Relaxed surfaces of ZrTaSi4 (F222)

Miller indices refer to the conventional cell with roughly a = 8.4 Å, b = 4.9 Å, c = 8.9 Å. A slab's termination, or an adsorbate's site, needn't be the most stable one. Unless it was free, the lattice is the bulk crystal's, which may come from another functional.

A (111) slab (48 Si, 12 Ta and 12 Zr atoms), relaxed in r2SCAN with the first 34 atoms held:
72
Lattice="-2.6076 9.539 0 -10.0722 0 0 0 0 26.5318" pbc="T T F"
Si -7.837 3.158 6.606
Si -2.801 3.158 6.606
Si -6.134 1.493 7.399
Si -1.098 1.493 7.399
Si -9.959 6.428 7.359
Si -4.922 6.428 7.359
Zr -8.685 0.78 7.603
Zr -3.649 0.78 7.603
Zr -7.448 5.613 7.558
Zr -2.412 5.613 7.558
Ta -9.97 3.723 8.574
Ta -4.933 3.723 8.574
Ta -8.781 8.522 8.664
Ta -3.745 8.522 8.664
Si -11.304 7.815 8.785
Si -6.268 7.815 8.785
Si -7.45 3.008 8.986
Si -2.414 3.008 8.986
Si -9.983 1.121 9.88
Si -4.947 1.121 9.88
Si -8.768 5.89 9.88
Si -3.732 5.89 9.88
Si -7.465 0.698 10.094
Si -2.429 0.698 10.094
Si -11.286 5.467 10.094
Si -6.25 5.467 10.094
Si -8.768 3.553 11.063
Si -3.732 3.553 11.063
Si -7.554 8.323 11.063
Si -2.518 8.323 11.063
Zr -6.25 2.824 11.432
Zr -1.214 2.824 11.432
Zr -10.072 7.593 11.432
Zr -5.036 7.593 11.432
Ta -3.73 0.931 12.401
Ta -8.754 0.951 12.396
Ta -7.549 5.707 12.37
Ta -2.518 5.715 12.36
Si -6.206 0.154 12.796
Si -1.166 0.162 12.779
Si -10.05 4.943 12.766
Si -5.035 4.968 12.798
Si -7.602 3.125 13.746
Si -11.395 7.912 13.733
Si -2.534 3.032 13.752
Si -6.355 7.841 13.769
Si -10.08 2.61 13.968
Si -5.047 2.639 13.957
Si -8.836 7.387 13.959
Si -3.809 7.41 13.961
Si -2.526 0.702 14.721
Si -7.538 0.764 14.738
Si -11.392 5.593 14.711
Si -6.406 5.448 14.942
Zr -3.811 4.752 15.335
Zr -0.016 0.01 15.451
Zr -8.959 4.744 15.473
Zr -7.692 9.506 15.546
Ta -1.387 2.779 16.148
Ta -10.213 7.623 16.094
Ta -5.18 7.569 16.137
Ta -6.41 2.907 16.172
Si -2.708 7.077 16.556
Si -7.693 6.861 16.655
Si -9.001 2.316 16.776
Si -3.984 2.268 16.928
Si -2.424 0.449 17.081
Si -7.519 0.499 17.09
Si -11.387 5.238 17.131
Si -5.311 5.172 17.457
Si -7.527 4.6 17.982
Si -3.211 4.106 18.154

A (111) slab with S added as an adsorbate (1 S, 48 Si, 12 Ta and 12 Zr atoms), relaxed in r2SCAN with the first 38 atoms held:
73
Lattice="-2.6076 9.539 0 -10.0722 0 0 0 0 26.5318" pbc="T T F"
Si -7.884 4.036 5.867
Si -2.848 4.036 5.867
Si -11.189 5.232 6.893
Si -6.153 5.232 6.893
Si -7.477 0.465 6.981
Si -2.441 0.465 6.981
Si -9.023 2.337 7.099
Si -3.987 2.337 7.099
Si -7.765 7.011 7.504
Si -2.729 7.011 7.504
Ta -6.406 2.794 7.903
Ta -1.37 2.794 7.903
Ta -10.243 7.577 7.913
Ta -5.207 7.577 7.913
Zr -5.061 0.005 8.57
Zr -0.025 0.005 8.57
Zr -8.922 4.744 8.598
Zr -3.886 4.744 8.598
Si -7.549 0.742 9.321
Si -2.513 0.742 9.321
Si -11.434 5.506 9.285
Si -6.398 5.506 9.285
Si -10.072 2.644 10.094
Si -5.036 2.644 10.094
Si -8.858 7.413 10.094
Si -3.822 7.413 10.094
Si -7.554 3.067 10.308
Si -2.518 3.067 10.308
Si -11.376 7.836 10.308
Si -6.34 7.836 10.308
Si -6.25 0.18 11.261
Si -1.214 0.18 11.261
Si -10.072 4.949 11.261
Si -5.036 4.949 11.261
Ta -8.768 0.925 11.639
Ta -3.732 0.925 11.639
Ta -7.554 5.695 11.639
Ta -2.518 5.695 11.639
Zr -6.255 2.819 12.589
Zr -1.217 2.821 12.597
Zr -10.066 7.57 12.609
Zr -5.034 7.577 12.594
Si -8.782 3.588 12.993
Si -3.75 3.589 12.967
Si -7.553 8.312 12.961
Si -2.503 8.303 12.973
Si -7.466 0.678 13.92
Si -2.445 0.689 13.934
Si -11.31 5.476 14.02
Si -6.253 5.453 14.013
Si -9.952 1.131 14.145
Si -4.934 1.104 14.161
Si -3.733 5.899 14.196
Si -8.778 5.9 14.267
Si -7.443 2.97 15.021
Si -2.448 2.985 15.008
Si -6.27 7.784 15.125
Si -11.286 7.793 15.27
Ta -8.789 8.524 15.361
Ta -3.719 8.544 15.352
Ta -9.976 3.699 15.49
Ta -4.927 3.665 15.473
Zr -8.646 0.758 16.431
Zr -3.615 0.717 16.46
Zr -2.563 5.71 16.535
Si -1.037 1.391 16.618
Zr -7.372 5.715 16.559
Si -6.113 1.501 16.672
Si -9.997 6.312 16.71
Si -5.114 7.388 17.164
Si -2.425 3.127 17.39
Si -7.91 3.199 17.36
S -4.958 5.102 17.551

A (111) slab with S added as an adsorbate (1 S, 48 Si, 12 Ta and 12 Zr atoms), relaxed in r2SCAN with the first 38 atoms held:
73
Lattice="-2.6076 9.539 0 -10.0722 0 0 0 0 26.5318" pbc="T T F"
Si -7.884 4.036 5.867
Si -2.848 4.036 5.867
Si -11.189 5.232 6.893
Si -6.153 5.232 6.893
Si -7.477 0.465 6.981
Si -2.441 0.465 6.981
Si -9.023 2.337 7.099
Si -3.987 2.337 7.099
Si -7.765 7.011 7.504
Si -2.729 7.011 7.504
Ta -6.406 2.794 7.903
Ta -1.37 2.794 7.903
Ta -10.243 7.577 7.913
Ta -5.207 7.577 7.913
Zr -5.061 0.005 8.57
Zr -0.025 0.005 8.57
Zr -8.922 4.744 8.598
Zr -3.886 4.744 8.598
Si -7.549 0.742 9.321
Si -2.513 0.742 9.321
Si -11.434 5.506 9.285
Si -6.398 5.506 9.285
Si -10.072 2.644 10.094
Si -5.036 2.644 10.094
Si -8.858 7.413 10.094
Si -3.822 7.413 10.094
Si -7.554 3.067 10.308
Si -2.518 3.067 10.308
Si -11.376 7.836 10.308
Si -6.34 7.836 10.308
Si -6.25 0.18 11.261
Si -1.214 0.18 11.261
Si -10.072 4.949 11.261
Si -5.036 4.949 11.261
Ta -8.768 0.925 11.639
Ta -3.732 0.925 11.639
Ta -7.554 5.695 11.639
Ta -2.518 5.695 11.639
Zr -6.241 2.804 12.6
Zr -1.223 2.823 12.595
Zr -10.069 7.565 12.606
Zr -5.036 7.57 12.59
Si -7.557 8.316 12.946
Si -8.785 3.609 12.964
Si -3.748 3.581 12.983
Si -2.513 8.304 12.978
Si -7.471 0.666 13.932
Si -2.452 0.701 13.941
Si -11.314 5.463 14.035
Si -6.254 5.454 14.024
Si -9.955 1.121 14.119
Si -8.754 5.881 14.235
Si -3.743 5.894 14.238
Si -4.899 1.127 14.253
Si -7.49 2.911 14.934
Si -6.236 7.752 15.029
Si -2.385 3.055 15.06
Si -11.296 7.828 15.287
Ta -8.784 8.502 15.335
Ta -3.699 8.594 15.347
Ta -9.946 3.703 15.448
Ta -4.955 3.641 15.47
Zr -8.681 0.848 16.408
Zr -2.535 5.654 16.541
Si -6.057 1.36 16.628
Zr -7.365 5.863 16.593
Si -9.996 6.284 16.64
Zr -3.589 0.422 16.655
Si -1.118 1.576 16.67
Si -4.899 7.034 16.99
Si -7.415 3.245 17.261
Si -2.987 3.077 17.394
S -6.458 7.791 18.305

A (111) slab with S added as an adsorbate (1 S, 48 Si, 12 Ta and 12 Zr atoms), relaxed in r2SCAN with the first 38 atoms held:
73
Lattice="-2.6076 9.539 0 -10.0722 0 0 0 0 26.5318" pbc="T T F"
Si -7.884 4.036 5.867
Si -2.848 4.036 5.867
Si -11.189 5.232 6.893
Si -6.153 5.232 6.893
Si -7.477 0.465 6.981
Si -2.441 0.465 6.981
Si -9.023 2.337 7.099
Si -3.987 2.337 7.099
Si -7.765 7.011 7.504
Si -2.729 7.011 7.504
Ta -6.406 2.794 7.903
Ta -1.37 2.794 7.903
Ta -10.243 7.577 7.913
Ta -5.207 7.577 7.913
Zr -5.061 0.005 8.57
Zr -0.025 0.005 8.57
Zr -8.922 4.744 8.598
Zr -3.886 4.744 8.598
Si -7.549 0.742 9.321
Si -2.513 0.742 9.321
Si -11.434 5.506 9.285
Si -6.398 5.506 9.285
Si -10.072 2.644 10.094
Si -5.036 2.644 10.094
Si -8.858 7.413 10.094
Si -3.822 7.413 10.094
Si -7.554 3.067 10.308
Si -2.518 3.067 10.308
Si -11.376 7.836 10.308
Si -6.34 7.836 10.308
Si -6.25 0.18 11.261
Si -1.214 0.18 11.261
Si -10.072 4.949 11.261
Si -5.036 4.949 11.261
Ta -8.768 0.925 11.639
Ta -3.732 0.925 11.639
Ta -7.554 5.695 11.639
Ta -2.518 5.695 11.639
Zr -6.248 2.818 12.592
Zr -1.219 2.817 12.587
Zr -10.08 7.569 12.593
Zr -5.039 7.569 12.609
Si -8.782 3.576 12.972
Si -3.744 3.581 12.982
Si -7.561 8.307 12.984
Si -2.52 8.297 12.989
Si -7.474 0.686 13.934
Si -2.435 0.683 13.948
Si -11.284 5.456 13.987
Si -6.269 5.469 14.002
Si -9.981 1.107 14.149
Si -4.935 1.102 14.146
Si -8.782 5.894 14.198
Si -3.718 5.898 14.229
Si -7.446 2.983 15.04
Si -2.406 2.991 15.044
Si -11.275 7.816 15.181
Si -6.253 7.807 15.29
Ta -8.761 8.523 15.382
Ta -3.726 8.514 15.426
Ta -9.95 3.692 15.456
Ta -4.922 3.705 15.5
Zr -8.681 0.769 16.427
Zr -3.643 0.799 16.434
Zr -7.52 5.601 16.482
Zr -2.376 5.641 16.505
Si -6.137 1.472 16.642
Si -1.092 1.527 16.627
Si -5.006 6.255 16.671
Si -9.975 6.522 16.744
Si -7.813 3.143 17.418
Si -2.783 3.177 17.431
S -3.673 7.453 17.864

A (111) slab (48 Si, 12 Ta and 12 Zr atoms), relaxed in r2SCAN with the first 38 atoms held:
72
Lattice="-2.6076 9.539 0 -10.0722 0 0 0 0 26.5318" pbc="T T F"
Si -7.884 4.036 5.867
Si -2.848 4.036 5.867
Si -11.189 5.232 6.893
Si -6.153 5.232 6.893
Si -7.477 0.465 6.981
Si -2.441 0.465 6.981
Si -9.023 2.337 7.099
Si -3.987 2.337 7.099
Si -7.765 7.011 7.504
Si -2.729 7.011 7.504
Ta -6.406 2.794 7.903
Ta -1.37 2.794 7.903
Ta -10.243 7.577 7.913
Ta -5.207 7.577 7.913
Zr -5.061 0.005 8.57
Zr -0.025 0.005 8.57
Zr -8.922 4.744 8.598
Zr -3.886 4.744 8.598
Si -7.549 0.742 9.321
Si -2.513 0.742 9.321
Si -11.434 5.506 9.285
Si -6.398 5.506 9.285
Si -10.072 2.644 10.094
Si -5.036 2.644 10.094
Si -8.858 7.413 10.094
Si -3.822 7.413 10.094
Si -7.554 3.067 10.308
Si -2.518 3.067 10.308
Si -11.376 7.836 10.308
Si -6.34 7.836 10.308
Si -6.25 0.18 11.261
Si -1.214 0.18 11.261
Si -10.072 4.949 11.261
Si -5.036 4.949 11.261
Ta -8.768 0.925 11.639
Ta -3.732 0.925 11.639
Ta -7.554 5.695 11.639
Ta -2.518 5.695 11.639
Zr -6.251 2.816 12.59
Zr -1.216 2.816 12.59
Zr -10.071 7.57 12.604
Zr -5.034 7.571 12.605
Si -8.781 3.585 12.98
Si -3.745 3.584 12.983
Si -7.552 8.303 12.987
Si -2.516 8.303 12.99
Si -7.475 0.687 13.935
Si -2.439 0.69 13.935
Si -11.293 5.471 13.992
Si -6.255 5.474 13.992
Si -9.976 1.114 14.15
Si -4.939 1.113 14.152
Si -8.768 5.894 14.221
Si -3.734 5.895 14.224
Si -7.445 2.996 15.041
Si -2.405 3 15.05
Si -11.299 7.808 15.265
Si -6.262 7.808 15.26
Ta -8.778 8.522 15.377
Ta -3.742 8.525 15.379
Ta -9.961 3.71 15.473
Ta -4.927 3.709 15.477
Zr -8.685 0.781 16.429
Zr -3.645 0.774 16.432
Zr -7.437 5.621 16.512
Zr -2.408 5.615 16.515
Si -6.133 1.476 16.637
Si -1.1 1.498 16.641
Si -9.956 6.433 16.718
Si -4.921 6.453 16.732
Si -7.801 3.152 17.425
Si -2.813 3.153 17.432
